Relaxed structures: amorphous SiO2/HfO2 with an oxide layer of 50% Sr and 50% Tc

Each slab has the added oxide between SiO2 below and HfO2 above. Learned potentials melted, quenched and relaxed it. DFT then relaxed only its middle, for up to 12 steps.

A slab (Hf24O114Si24Sr4Tc4), relaxed in r2SCAN:
170
Lattice="10.5 0 0 0 10.5 0 0 0 31" pbc="T T F"
O 6.931 1.698 5.272
O 6.355 4.455 5.501
O 7.755 9.486 5.496
O 8.863 3.273 5.621
O 6.727 7.056 5.771
Si 7.271 3.165 5.916
O 9.401 7.14 5.859
Si 6.895 0.259 6.073
O 0.881 2.665 6.109
O 5.298 10.439 6.076
O 4.234 6.1 6.186
Si 8.002 7.991 6.158
Si 5.842 5.8 6.317
O 1.516 6.285 6.324
O 3.029 1.208 6.694
O 3.01 3.944 6.716
Si 10.006 3.238 6.758
Si 2.876 5.554 6.91
Si 10.464 6.344 6.865
Si 2.219 2.569 7.028
O 10.113 4.796 7.204
Si 4.367 0.51 7.279
O 7.133 3.147 7.529
O 7.339 0.576 7.632
O 8.03 8.326 7.742
O 6.109 5.636 7.904
O 9.803 2.257 8.076
O 5.075 1.674 8.182
O 4.183 9.731 8.241
O 10.271 7.116 8.289
Si 6.678 1.872 8.399
O 2.779 5.827 8.509
O 1.797 2.549 8.608
Si 8.895 7.682 8.947
Si 0.38 2.172 9.314
Si 6.295 6.351 9.338
O 5.387 7.686 9.342
O 7.886 6.588 9.604
Si 4.812 9.165 9.615
O 7.054 2.197 9.912
Si 2.522 5.619 10.076
O 9.271 8.759 10.073
O 0.614 0.831 10.23
O 6.063 9.973 10.293
O 10.342 3.265 10.367
O 5.81 5.394 10.527
O 0.962 5.677 10.55
O 3.577 9.34 10.641
O 3.374 4.331 10.661
O 3.157 6.863 10.893
Si 6.936 2.464 11.506
Si 4.772 4.624 11.491
Si 9.207 8.662 11.694
Si 0.711 0.529 11.847
Si 9.868 3.222 11.904
O 5.559 3.255 11.875
Si 6.464 10.074 11.891
O 8.263 3.24 12
Si 0.407 5.986 12.067
O 9.805 7.184 12.091
O 7.658 8.963 12.148
O 7.064 1.028 12.215
Si 3.514 9.627 12.227
O 10.218 9.813 12.236
O 2.221 0.149 12.385
Si 3.18 6.746 12.519
O 0.138 1.915 12.583
O 10.34 4.575 12.653
O 5.018 10.074 12.66
O 4.332 5.595 12.762
O 1.709 6.253 13.005
O 3.336 8.246 13.076
O 5.914 3.764 14.748
O 6.895 9.657 14.8
O 8.654 4.23 14.966
O 10.27 7.264 14.992
Sr 0.308 3.218 15.628
Tc 7.143 4.222 15.805
O 2.273 7.016 16.134
Tc 0.588 6.987 16.432
O 6.801 5.738 16.511
Tc 6.807 9.358 16.459
O 4.79 1.71 16.603
O 5.288 8.644 16.764
O 8.097 8.269 16.852
O 2.312 2.804 16.992
O 7.293 3.107 17.124
O 0.181 5.37 17.053
O 7.126 0.377 17.25
O 10.019 2.295 17.501
O 0.189 8.146 17.61
Tc 3.906 2.656 17.663
O 4.586 4.256 17.747
Sr 3.797 6.792 18.223
O 2.034 0.17 18.379
Hf 8.299 1.701 18.628
O 9.535 10.479 18.567
Hf 0.672 1.439 18.981
Hf 8.858 8.641 19.03
O 3.941 1.96 19.236
Sr 6.808 4.841 19.209
O 6.923 8.856 19.254
O 8.911 3.791 19.408
Hf 0.08 5.107 19.367
O 4.135 8.687 19.399
O 9.067 6.586 19.466
O 1.301 3.441 19.584
O 1.652 6.395 19.571
O 6.659 1.957 19.658
Hf 3.037 10.205 20.062
O 5.379 6.525 20.185
O 9.46 1.612 20.341
Hf 5.659 8.558 20.735
O 1.742 1.217 20.774
O 5.325 3.907 20.909
O 9.072 8.771 20.913
O 1.878 8.945 20.973
O 4.908 10.477 21.08
O 10.379 5.089 21.329
Hf 5.563 1.965 21.383
Hf 8.926 3.365 21.49
Hf 1.959 6.969 21.539
Hf 1.996 3.184 21.556
O 2.991 5.056 21.633
O 7.727 5.067 21.553
Hf 8.852 6.784 21.676
Hf 4.987 5.584 21.889
Sr -0.001 10.35 22.055
O 3.685 2.394 22.244
O 3.882 7.477 22.168
O 7.001 7.643 22.161
O 7.307 2.375 22.267
O 0.193 2.691 22.323
O 0.19 7.504 22.333
O 8.94 1.049 23.892
O 1.942 1.054 23.895
O 5.444 1.055 23.894
O 1.936 6.303 23.893
O 5.442 6.305 23.89
O 8.945 6.298 23.891
O 1.942 3.579 24.083
O 5.441 3.581 24.081
O 8.941 3.574 24.087
O 1.942 8.829 24.084
O 5.441 8.831 24.082
O 8.943 8.826 24.084
Hf 0.192 2.461 24.375
Hf 3.691 2.464 24.376
Hf 7.19 2.461 24.377
Hf 0.191 7.709 24.377
Hf 3.69 7.715 24.373
Hf 7.191 7.713 24.371
Hf 1.941 5.047 25.475
Hf 5.442 5.048 25.472
Hf 8.942 5.046 25.475
Hf 1.942 10.296 25.476
Hf 5.443 10.297 25.475
Hf 8.942 10.295 25.475
O 0.19 1.086 25.847
O 3.692 1.089 25.846
O 3.69 6.339 25.843
O 7.191 6.34 25.843
O 7.192 1.088 25.851
O 0.193 3.896 25.901
O 3.692 3.898 25.901
O 7.189 3.899 25.901
O 0.189 6.337 25.852
O 0.192 9.146 25.903
O 3.693 9.147 25.903
O 7.191 9.147 25.898

A slab (Hf24O114Si24Sr4Tc4), relaxed in r2SCAN:
170
Lattice="10.5 0 0 0 10.5 0 0 0 31" pbc="T T F"
O 0.493 5.216 5.267
O 2.573 7.153 5.455
O 10.473 7.84 5.71
O 10.097 2.412 5.871
Si 1.056 6.641 5.893
O 5.292 7.533 5.975
O 3.752 9.564 6.007
O 7.954 8.522 6.12
Si 0.107 3.94 6.259
O 7.368 5.939 6.335
Si 3.743 7.962 6.307
O 5.491 1.182 6.473
Si 6.806 7.455 6.59
O 10.063 10.273 6.597
O 2.925 1.389 6.746
Si 9.496 8.738 6.662
Si 4.159 0.345 6.899
O 8.011 1.134 7.007
Si 9.605 1.288 6.979
O 1.523 3.655 6.963
O 6.892 3.44 7.127
O 9.396 4.462 7.197
Si 6.64 1.864 7.404
Si 7.82 4.749 7.36
O 1.114 6.364 7.485
Si 2.595 2.684 7.637
O 3.295 7.754 7.872
O 3.906 3.559 7.956
O 6.683 7.696 8.202
O 9.544 8.254 8.223
O 5.128 5.672 8.424
O 4.412 10.347 8.435
O 10.08 1.79 8.473
Si 2.109 6.927 8.617
O 7.615 5.301 8.879
O 6.284 1.548 8.97
O 2.072 2.208 9.073
Si 4.027 4.717 9.077
Si 6.416 6.373 9.087
O 2.702 5.619 9.371
O 1.397 8.044 9.518
Si 5.206 0.453 9.697
Si 0.565 2.233 9.688
Si 10.281 8.061 9.663
O 10.339 3.695 10.108
O 10.007 6.507 10.101
O 4.162 1.367 10.536
O 4.454 4.01 10.481
O 5.996 9.855 10.459
O 6.507 6.689 10.659
O 9.906 9.212 10.708
Sr 7.848 2.608 10.803
O 0.464 1.199 10.908
Si 10.056 5.121 10.909
Si 4.531 2.65 11.471
O 8.528 5.064 11.534
Si 10.088 0.027 11.725
O 8.635 0.678 11.938
Si 7.41 6.253 11.965
O 5.984 2.417 12.057
O 0.673 5.093 12.063
O 2.414 7.448 12.151
Sr 6.775 9.814 12.519
O 3.389 2.729 12.643
O 7.986 7.521 12.736
O 6.344 5.384 12.824
O 3.997 9.579 12.902
O 0.26 10.066 13.109
Tc 3.264 8.14 13.418
Si 0.632 4.95 13.679
O 9.735 3.939 13.873
O 4.595 7.067 13.945
Si 3.29 3.293 14.182
O 1.835 4.057 14.242
Si 5.487 5.616 14.167
O 4.427 4.444 14.335
O 0.353 6.269 14.45
Sr 9.726 8.184 14.393
O 2.187 8.54 14.698
O 5.99 10.062 14.935
O 7.38 2.973 15.044
Sr 1.54 0.52 15.104
O 3.288 2.198 15.361
Tc 8.988 3.314 15.373
O 6.381 5.817 15.451
O 9.819 1.887 15.71
O 9.234 4.468 16.619
Tc 6.046 9.928 16.639
O 7.843 9.882 16.931
O 0.02 10.222 16.888
O 3.703 6.415 16.994
O 9.498 7.859 17.006
O 5.16 8.569 16.988
O 5.276 0.819 17.25
O 4.002 4.065 17.201
O 1.029 5.877 17.211
Hf 5.865 5.04 17.272
O 2.455 0.456 17.354
Si 9.326 9.374 17.54
Hf 3.475 2.104 17.834
Tc 2.599 5.346 17.768
O 6.721 3.462 17.857
O 7.531 6.136 17.905
O 1.891 3.494 18.069
Hf 9.483 6.152 18.099
Hf 1.055 0.14 18.819
O 9.446 9.685 19.091
O 5.41 5.432 19.205
O 4.734 2.333 19.4
O 2.671 5.706 19.395
O 6.423 8.709 19.367
O 10.373 4.913 19.488
O 10.371 1.701 19.613
O 2.427 1.479 19.661
Hf 6.754 6.754 19.833
Hf 6.368 3.487 19.937
O 8.927 7.1 19.863
O 1.228 9.022 19.857
Hf 1.106 3.259 20.019
O 7.625 2.103 20.363
O 7.604 5.012 20.71
Hf 10.043 8.845 20.989
Hf 6.395 9.357 21.213
Hf 9.177 1.486 21.319
Hf 3.9 2.032 21.305
Hf 9.456 5.411 21.285
O 8.219 10.079 21.318
O 2.456 3.389 21.38
O 10.205 3.49 21.638
O 6.148 7.381 21.63
O 5.118 0.271 21.656
O 5.325 3.371 21.681
O 0.168 0.112 21.758
O 0.041 7.055 21.778
O 4.06 1.863 23.405
O 9.31 1.86 23.401
O 4.06 5.366 23.408
O 9.311 5.361 23.397
O 4.059 8.863 23.408
O 9.309 8.86 23.398
O 1.34 1.859 23.605
O 6.589 1.859 23.592
O 1.341 5.358 23.602
O 6.59 5.359 23.593
O 1.34 8.861 23.603
O 6.586 8.857 23.599
Hf 0.226 0.108 23.886
Hf 5.475 0.109 23.885
Hf 0.227 3.609 23.887
Hf 5.475 3.608 23.883
Hf 0.227 7.109 23.883
Hf 5.473 7.107 23.891
Hf 2.814 1.859 24.993
Hf 8.06 1.857 24.983
Hf 2.812 5.359 24.994
Hf 8.063 5.356 24.982
Hf 2.812 8.859 24.995
Hf 8.063 8.855 24.984
O 1.668 0.11 25.418
O 4.111 0.112 25.364
O 6.918 0.11 25.407
O 9.359 0.105 25.358
O 1.667 3.609 25.419
O 4.11 3.612 25.36
O 6.916 3.607 25.406
O 9.358 3.612 25.357
O 1.667 7.11 25.414
O 4.109 7.11 25.369
O 6.917 7.105 25.412
O 9.358 7.106 25.355

A slab (Hf24O114Si24Sr4Tc4), relaxed in r2SCAN:
170
Lattice="10.5 0 0 0 10.5 0 0 0 31" pbc="T T F"
O 1.396 0.926 5.423
O 4.021 1.155 5.465
O 2.792 8.955 5.47
O 6.609 2.054 5.619
O 0.823 3.657 5.729
Si 2.76 0.124 5.883
O 9.337 1.757 5.871
O 4.261 6.503 5.92
O 4.731 3.863 5.993
Si 0.438 2.083 6.113
Si 5.057 2.26 6.151
O 1.676 6.366 6.318
Si 2.963 7.455 6.301
O 9.622 5.495 6.53
Si 7.914 2.068 6.624
Si 0.707 5.04 6.667
Si 5.08 5.308 6.718
O 6.716 5.609 6.731
O 8.079 3.522 7.328
Si 8.201 5.135 7.3
O 2.84 0.066 7.503
O 0.707 1.94 7.695
O 7.493 1.018 7.814
O 5.08 1.998 7.764
O 3.342 8.028 7.778
O 5.368 9.921 8.078
O 1.086 4.467 8.179
O 4.499 5.243 8.248
Si 3.788 9.513 8.271
Si 6.01 0.874 8.493
O 8.447 5.785 8.757
Si 0.792 3.009 8.898
O 0.046 7.133 9.078
O 9.829 2.816 9.591
Si 5.123 5.013 9.718
O 5.967 3.651 9.912
O 6.095 6.274 9.895
O 3.761 9.549 9.913
O 6.13 1.106 10.084
O 1.892 2.958 10.069
Si 7.696 6.428 10.052
O 7.79 8.029 10.427
O 1.43 8.918 10.522
Tc 0.658 7.435 10.609
Si 6.378 2.467 10.921
O 3.997 4.96 10.86
Si 9.424 2.288 11.056
O 1.751 6.092 11.212
O 9.584 0.716 11.333
O 8.216 5.562 11.312
O 7.91 2.697 11.398
Si 4.233 9.029 11.369
O 3.974 7.453 11.541
O 1.848 1.027 11.642
Si 1.607 2.599 11.624
O 5.798 9.306 11.711
Si 3.283 6.048 11.793
O 9.949 7.533 11.76
Si 7.255 8.567 11.893
O 0.052 3.005 12.04
O 5.554 2.378 12.329
O 3.362 9.701 12.582
O 2.55 3.335 12.66
O 8.257 9.554 12.678
O 6.242 4.856 12.842
Si 7.625 5.773 12.838
Si 9.595 10.471 12.819
O 7.037 7.299 12.873
O 0.536 9.647 12.919
Si 1.933 10.49 12.88
O 3.229 5.655 13.367
Si 5.909 3.452 13.537
Si 3.019 4.147 13.96
O 8.627 5.377 13.972
O 9.597 0.94 14.078
O 2.204 0.748 14.247
O 4.488 3.549 14.405
Sr 4.56 0.509 14.638
O 6.961 2.951 14.604
Sr 9.427 3.295 14.552
O 2.036 3.971 15.208
O 6.115 9.075 15.302
O 5.935 6.273 15.49
O 1.935 8.451 15.789
Sr 0.947 0.498 16.228
Tc 6.509 7.698 16.239
O 8.239 7.493 16.532
O 6.063 1.266 16.623
O 8.784 1.735 16.649
Sr 6.178 4.074 16.639
O 3.34 0.515 16.703
O 3.188 6.223 16.736
O 0.797 5.871 17.098
Tc 1.982 7.432 17.141
Hf 2.268 4.198 17.265
Tc 7.525 1.024 17.57
O 8.349 4.787 17.599
O 5.721 7.783 17.715
O 4.093 3.233 17.769
O 8.059 9.941 17.759
O 0.343 8.118 17.932
Hf 9.42 6.492 17.979
O 1.086 2.917 18.061
Hf 4.262 1.093 18.281
O 2.772 8.262 18.454
O 7.344 2.283 18.814
O 5.876 0.018 18.922
O 2.56 4.931 19.13
O 2.733 0.33 19.43
O 10.252 10.497 19.354
Hf 8.209 4.146 19.537
O 6.231 4.826 19.485
O 10.101 5.102 19.456
O 8.423 6.829 19.67
Hf 1.239 9.305 19.734
Hf 4.264 4.048 19.891
O 4.678 2.073 20.129
Hf 1.005 3.657 20.128
O 9.378 2.723 20.302
O 0.618 7.697 20.645
O 6.044 8.066 20.733
Hf 6.177 9.983 20.818
O 2.832 3.299 20.997
Hf 9.828 0.902 21.092
Hf 6.353 6.203 21.125
Hf 2.951 1.284 21.249
O 0.999 1.998 21.247
Hf 9.93 6.332 21.203
O 8.073 5.093 21.532
O 4.721 5.169 21.541
O 8.045 10.371 21.527
O 1.136 10.145 21.584
O 0.787 4.963 21.653
O 4.442 10.328 21.671
O 2.805 1.04 23.293
O 6.295 1.04 23.294
O 9.796 1.04 23.291
O 2.804 6.289 23.292
O 6.297 6.29 23.292
O 9.8 6.291 23.291
O 2.802 3.759 23.482
O 6.304 3.76 23.484
O 9.8 3.76 23.48
O 2.799 9.01 23.491
O 6.294 9.009 23.493
O 9.796 9.011 23.494
Hf 1.051 4.874 23.769
Hf 4.552 4.877 23.769
Hf 8.051 4.875 23.77
Hf 1.047 10.122 23.775
Hf 4.547 10.127 23.781
Hf 8.044 10.123 23.778
Hf 2.8 2.288 24.876
Hf 6.3 2.289 24.878
Hf 9.798 2.287 24.874
Hf 2.798 7.535 24.88
Hf 6.294 7.534 24.882
Hf 9.796 7.534 24.881
O 1.048 0.988 25.247
O 1.047 6.235 25.247
O 8.048 6.237 25.249
O 4.548 0.992 25.257
O 8.045 0.989 25.25
O 1.049 3.43 25.294
O 4.55 3.434 25.295
O 8.052 3.432 25.3
O 4.549 6.237 25.251
O 1.047 8.678 25.303
O 4.545 8.681 25.309
O 8.044 8.678 25.305

A slab (Hf24O114Si24Sr4Tc4), relaxed in r2SCAN:
170
Lattice="10.5 0 0 0 10.5 0 0 0 31" pbc="T T F"
O 1.267 0.123 5.377
O 2.345 2.781 5.548
O 0.49 7.967 5.481
O 6.557 0.323 5.571
O 9.202 10.196 5.617
O 3.813 0.568 5.688
O 9.549 5.747 5.869
Si 0.176 9.542 5.949
Si 2.338 1.19 6.006
O 1.743 5.409 6.034
O 5.148 8.707 5.978
O 7.135 4.186 6.195
Si 5.132 10.328 6.234
O 4.388 4.452 6.262
Si 0.481 6.482 6.267
O 7.004 6.656 6.29
Si 2.765 4.144 6.404
Si 7.849 10.387 6.502
Si 8.097 5.47 6.57
Si 6.256 7.944 6.909
Si 5.749 4.013 7.085
O 7.51 8.94 7.173
O 1.971 1.234 7.59
O 5.652 2.505 7.639
O 0.181 9.492 7.563
O 7.8 0.941 7.763
O 0.517 6.892 7.841
O 5.297 0.058 7.859
O 2.685 3.723 7.974
O 8.501 5.274 8.146
O 5.387 7.601 8.239
Si 6.307 1.23 8.411
O 5.978 4.854 8.476
Si 0.326 8.301 8.631
Si 2.272 2.344 8.719
Si 7.36 5.181 9.274
O 9.464 8.355 9.521
O 1.559 8.7 9.604
O 3.44 2.005 9.846
Si 5.663 7.328 9.817
O 1.104 2.269 9.883
O 7.146 6.65 9.894
O 6.366 1.31 9.992
O 7.745 4.096 10.418
O 4.721 6.175 10.534
O 5.586 8.645 10.77
Si 2.271 1.838 11.038
Si 9.147 8.905 11.004
Si 1.571 9.278 11.125
O 8.15 10.198 11.156
O 2.245 0.213 11.37
Si 6.891 0.728 11.387
O 0.036 9.45 11.641
O 8.604 7.624 11.839
Si 7.421 3.711 11.957
O 2.239 8.06 11.954
Si 5.179 5.83 12.062
O 7.402 2.088 12.195
O 5.814 0.004 12.329
O 2.265 2.749 12.329
O 5.972 4.421 12.315
Si 5.71 8.793 12.468
O 6.112 7.038 12.559
O 8.644 4.222 12.926
O 3.763 5.981 12.917
Si 3.116 7.519 13.186
O 4.301 8.615 13.344
Si 8.117 7.641 13.39
O 7.051 8.87 13.565
Sr 2.087 4.357 13.996
O 9.461 8.291 14.09
Si 8.919 5.039 14.31
O 7.888 6.278 14.273
O 3.317 1.102 14.396
O 2.116 7.168 14.401
Sr 8.479 0.099 14.522
O 10.387 5.669 14.612
O 0.627 1.505 14.836
O 1.688 9.49 15.344
Tc 2.037 0.69 15.384
Hf 0.394 7.693 15.365
O 8.655 3.929 15.51
O 5.547 7.282 15.558
O 6.342 9.901 16.03
O 0.618 3.728 16.404
O 9.577 9.253 16.395
O 8.657 1.524 16.606
O 5.593 2.76 16.647
Tc 5.609 8.511 16.679
Tc 9.59 3.1 16.91
O 3.458 4.319 16.899
O 2.452 1.199 16.997
O 1.146 7.238 17.18
O 3.951 8.881 17.223
Tc 4.778 3.662 17.815
Hf 9.489 10.462 17.893
O 6.574 7.973 17.98
O 0.032 1.826 18.069
O 9.12 4.101 18.167
O 5.988 4.835 18.274
Hf 2.275 8.434 18.323
O 0.836 9.827 18.312
Sr 1.474 5.054 18.689
O 4.326 2.343 18.942
Hf 1.754 1.176 19.143
O 8.097 10.09 19.256
O 3.727 4.707 19.545
O 2.731 7.077 19.569
O 7.326 2.94 19.773
O 8.312 6.501 19.812
O 2.844 10.02 19.852
O 1.943 2.889 19.988
Hf 7.217 8.221 20.161
Hf 6.976 4.86 20.338
O 5.756 6.843 20.443
O 0.391 0.675 20.512
Hf 7.011 1.128 20.477
O 5.834 9.714 20.461
O 0.19 5.181 20.652
Hf 3.932 6.142 20.95
O 0.203 8.153 20.955
Hf 3.766 3.121 21.067
O 5.196 1.534 21.321
O 5.336 4.454 21.354
Sr 10.188 2.945 21.48
Hf 9.589 6.501 21.458
Hf 1.23 9.653 21.464
Hf 4.273 10.197 21.57
O 2.784 1.097 21.891
O 8.208 1.251 21.894
O 2.84 4.725 21.936
O 8.254 4.844 21.869
O 8.097 8.158 21.867
O 3.006 8.501 21.904
O 1.29 3.002 23.527
O 6.536 3.007 23.532
O 1.281 6.505 23.531
O 6.533 6.501 23.517
O 1.283 9.996 23.532
O 6.536 9.997 23.526
O 3.814 3 23.726
O 9.062 3.004 23.72
O 3.807 6.501 23.719
O 9.06 6.504 23.73
O 3.811 9.999 23.72
O 9.062 10.005 23.733
Hf 2.699 1.25 24.012
Hf 7.949 1.254 24.016
Hf 2.697 4.75 24.01
Hf 7.946 4.754 24.011
Hf 2.693 8.251 24.014
Hf 7.948 8.253 24.011
Hf 0.033 3.003 25.109
Hf 5.282 3.001 25.115
Hf 0.031 6.502 25.118
Hf 5.284 6.5 25.102
Hf 0.034 10.002 25.119
Hf 5.282 9.998 25.108
O 4.136 1.249 25.539
O 1.327 1.252 25.482
O 6.575 1.25 25.483
O 9.387 1.259 25.544
O 1.326 4.754 25.482
O 4.135 4.752 25.536
O 6.576 4.757 25.483
O 9.384 4.751 25.539
O 6.575 8.247 25.478
O 1.325 8.253 25.492
O 4.135 8.251 25.535
O 9.384 8.254 25.544

A slab (Hf24O114Si24Sr4Tc4), relaxed in r2SCAN:
170
Lattice="10.5 0 0 0 10.5 0 0 0 31" pbc="T T F"
O 7.506 3.908 5.223
O 5.923 6.235 5.413
O 10.264 2.8 5.5
Si 8.931 3.667 6.009
Si 6.281 4.722 5.984
O 3.517 6.931 6.042
O 1.143 0.468 6.13
O 2.437 2.69 6.137
O 4.933 3.802 6.056
O 5.306 8.948 6.055
O 4.754 1.205 6.348
O 9.44 5.187 6.319
Si 5.055 7.336 6.278
Si 0.943 2.064 6.416
O 1.452 8.335 6.537
Si 3.985 2.627 6.685
O 1.377 5.684 6.861
Si 2.263 7.018 7.045
Si 4.836 10.209 7.013
Si 1.723 9.815 7.115
O 8.547 2.899 7.392
O 3.308 9.922 7.44
O 6.855 5.044 7.473
Si 10.419 5.594 7.54
O 5.298 7.05 7.865
O 0.447 2.175 7.985
O 3.798 2.827 8.29
O 10.167 6.987 8.317
O 5.816 10.239 8.319
Si 6.586 6.3 8.458
O 7.691 7.498 8.523
O 1.031 9.946 8.537
Si 9.658 3 8.57
O 2.628 7.058 8.625
O 10.247 4.505 8.722
Si 9.067 7.452 9.375
Si 6.301 0.434 9.715
O 5.743 1.945 9.672
Si 4.324 2.69 9.775
O 9.566 8.866 9.931
O 6.142 5.953 9.984
Si 0.589 9.418 9.994
O 7.87 0.561 10.097
O 9.096 2.714 10.067
Si 2.887 7.575 10.095
O 3.926 8.799 10.19
O 4.486 4.079 10.513
O 8.984 6.285 10.508
O 3.206 1.859 10.57
O 1.476 8.174 10.647
O 0.721 0.176 10.947
Si 4.929 5.53 10.991
O 3.535 6.387 10.968
O 5.776 10.223 11.088
Si 8.375 1.724 11.157
Si 4.48 9.409 11.582
Si 8.62 6.581 12.046
O 7.083 2.202 12.054
Si 3.165 1.547 12.152
O 7.984 7.971 12.245
O 3.362 10.43 12.227
O 9.455 1.339 12.312
Si 0.448 0.672 12.477
O 5.459 5.543 12.494
O 1.672 1.787 12.731
O 4.436 2.294 12.836
O 10.206 6.685 12.788
O 4.732 8.457 12.82
O 8.044 5.306 12.866
Si 6.022 2.254 13.336
O 0.438 4.012 13.348
Si 6.563 5.233 13.65
O 0.547 10.019 13.553
Sr 6.869 9.24 13.709
Sr 2.504 8.829 13.919
Tc 0.315 5.536 13.985
O 6.334 3.675 14.079
O 6.156 0.978 14.312
O 1.838 6.137 14.429
O 6.511 6.282 14.847
O 3.655 0.39 15.211
O 9.797 5.498 15.409
O 9.052 10.033 15.53
O 6.055 9.431 16.059
Tc 5.012 0.363 16.242
O 2.931 8.278 16.375
O 5.573 1.875 16.719
Sr 6.19 6.971 17.037
O 8.743 7.778 17.043
Tc 9.119 9.495 17.107
O 0.884 6.905 17.336
Hf 9.57 5.694 17.501
O 3.778 6.149 17.586
Tc 2.513 7.322 17.717
O 0.207 9.861 17.728
O 7.74 5.12 17.834
O 4.272 10.318 17.776
O 7.872 10.324 17.955
O 0.156 4.291 18.104
O 2.632 8.492 19.013
Sr 4.161 4.535 19.563
O 2.105 6.051 19.631
O 5.999 6.208 19.63
O 9.486 6.172 19.584
O 5.975 8.811 19.646
O 2.146 3.25 19.671
O 9.268 8.815 19.729
O 2.344 0.445 19.821
O 5.863 0.789 19.825
O 9.428 0.808 19.837
Hf 7.613 4.944 19.859
Hf 4.247 10.03 19.877
Hf 0.518 10.034 19.983
Hf 0.64 4.52 20.066
Hf 7.596 10.027 20.158
O 6.392 3.485 20.252
O 9.147 3.684 20.372
Hf 2.378 2.031 21.247
Hf 5.827 7.378 21.226
Hf 9.406 7.382 21.245
O 0.791 8.45 21.197
O 3.994 8.465 21.187
Hf 2.422 7.135 21.313
Hf 5.702 2.04 21.386
Hf 9.512 2.046 21.395
O 4.045 3.107 21.487
O 7.609 8.56 21.583
O 4.137 0.593 21.729
O 0.702 3.159 21.678
O 4.138 6.014 21.749
O 7.7 5.989 21.679
O 0.591 0.625 21.755
O 7.64 0.937 21.758
O 0.587 5.944 21.758
O 2.378 1.852 23.436
O 5.879 1.856 23.436
O 9.379 1.851 23.437
O 2.377 7.1 23.42
O 5.874 7.104 23.419
O 9.381 7.1 23.423
O 2.378 4.57 23.62
O 5.88 4.575 23.623
O 9.382 4.571 23.618
O 2.377 9.825 23.627
O 5.879 9.829 23.63
O 9.377 9.825 23.627
Hf 0.628 0.439 23.919
Hf 4.128 0.439 23.918
Hf 7.629 0.44 23.92
Hf 0.63 5.687 23.902
Hf 4.128 5.686 23.901
Hf 7.631 5.687 23.899
Hf 2.378 3.102 25.018
Hf 5.88 3.104 25.017
Hf 9.38 3.105 25.017
Hf 2.377 8.346 25.009
Hf 5.877 8.347 25.009
Hf 9.378 8.348 25.01
O 0.631 1.805 25.394
O 4.129 1.805 25.393
O 7.629 1.807 25.395
O 0.628 4.249 25.436
O 4.127 4.248 25.434
O 7.632 4.249 25.433
O 4.126 7.05 25.377
O 0.631 7.051 25.378
O 7.626 7.052 25.373
O 0.626 9.492 25.44
O 4.126 9.491 25.438
O 7.629 9.493 25.442
